Relaxed structures from a DFT study of gaseous SiH3(OH); name: silanol

They can include metastable forms and fragments. An ion may have rearranged or come apart. Learned potentials proposed many of the starting structures.

The cation of SiH3(OH) (4 H, 1 O and 1 Si atoms, charge +1, doublet), relaxed in ωB97X-D3(BJ):
6
pbc="F F F"
Si -0.049 -0.402 -0.104
H -0.077 -1.632 -0.886
H -1.164 -0.203 0.997
H 0.425 -0.489 1.402
O 0.389 0.91 -0.864
H 0.476 1.816 -0.545
